Relaxed structures: C2/m ZnV2O6(001) on P42/mnm TiO2(101)

3 cells of ZnV2O6(001) on 2 of TiO2(101), with [130] along [1-1-1]; the film is strained by +4.1% and −0.4% in the plane and −2.4% along its normal. The learned potential PET-MAD placed the film on the substrate, for up to three pairs of terminations. DFT then relaxed up to 6 Å on each side of the interface, with the rest of the substrate held and the rest of the film rigid, and the same atoms of each slab alone.

The strained slab of C2/m ZnV2O6(001) alone (72 O, 24 V and 12 Zn atoms), relaxed in r2SCAN+rVV10:
108
Lattice="4.5875 5.4581 0 -4.5875 5.4581 0 0 0 38.4" pbc="T T F"
O 0.641 1.246 7.694
O 0.578 4.952 7.73
O 0.619 8.588 7.696
V 0.816 2.95 8.281
V -3.749 4.806 8.297
V 0.813 6.635 8.278
O 2.385 6.661 8.745
O 2.387 3.033 8.75
O -2.186 4.822 8.816
O -0.075 2.95 9.66
O -0.099 6.741 9.671
O -0.109 10.329 9.665
Zn -1.213 5.187 10.415
Zn 3.367 6.795 10.397
Zn -1.199 8.69 10.385
O -2.468 2.948 11.049
O 2.146 4.853 11.048
O -2.47 6.701 11.048
O -0.333 1.201 12.098
O -0.323 4.848 12.065
O -0.331 8.493 12.087
V 1.331 4.836 12.485
V -3.267 6.66 12.496
V 1.33 8.463 12.482
O 1.558 3.024 12.942
O -3.006 4.841 12.911
O 1.553 6.648 12.952
O -1.685 3.026 13.775
O 2.902 4.846 13.775
O -1.685 6.665 13.775
V -1.437 4.826 14.213
V 3.151 6.645 14.213
V -1.437 8.464 14.213
O 0.222 1.148 14.614
O 0.222 4.787 14.614
O 0.222 8.426 14.614
O 2.38 3.075 15.682
O -2.207 4.895 15.682
O 2.38 6.714 15.682
Zn 1.187 4.853 16.292
Zn -3.4 6.673 16.292
Zn 1.187 8.492 16.292
O -0.017 2.95 16.902
O -0.017 6.589 16.902
O -0.017 10.227 16.902
O -2.443 3.067 17.976
O 2.145 4.887 17.976
O -2.443 6.706 17.976
V -0.782 3.024 18.372
V 3.806 4.843 18.372
V -0.782 6.662 18.372
O -0.532 1.188 18.809
O -0.532 4.826 18.809
O -0.533 8.465 18.809
O 0.833 3.026 19.627
O -3.754 4.846 19.627
O 0.833 6.665 19.627
V 1.082 4.826 20.065
V -3.506 6.645 20.065
V 1.082 8.464 20.065
O -1.847 2.968 20.466
O 2.74 4.787 20.466
O -1.847 6.607 20.466
O 0.311 1.256 21.534
O 0.311 4.895 21.534
O 0.311 8.534 21.534
Zn -0.882 3.034 22.144
Zn 3.705 4.853 22.144
Zn -0.882 6.673 22.144
O -2.086 4.769 22.754
O 2.502 6.589 22.754
O -2.086 8.408 22.754
O 0.076 3.067 23.827
O 0.076 6.706 23.827
O 0.076 10.345 23.827
V 1.737 3.024 24.223
V -2.851 4.843 24.223
V 1.737 6.662 24.223
O 1.986 4.826 24.661
O -2.602 6.646 24.661
O 1.986 8.465 24.661
O -1.236 4.846 25.479
O 3.352 6.665 25.479
O -1.236 8.484 25.479
V -1.01 3.032 25.932
V 3.578 4.851 25.932
V -1.01 6.67 25.932
O 0.65 3.001 26.339
O -3.937 4.821 26.339
O 0.65 6.64 26.339
O -1.801 3.036 27.371
O 2.786 4.855 27.371
O -1.801 6.674 27.371
Zn 1.506 2.764 28.035
Zn -3.081 4.584 28.035
Zn 1.507 6.403 28.035
O 0.418 1.154 28.77
O 0.418 4.793 28.77
O 0.418 8.431 28.77
O -2.068 4.812 29.649
O 2.519 6.632 29.649
O -2.068 8.451 29.649
V -0.506 1.209 30.147
V -0.506 4.848 30.147
V -0.506 8.487 30.147
O -0.304 2.911 30.724
O -0.304 6.55 30.724
O -0.304 10.188 30.724
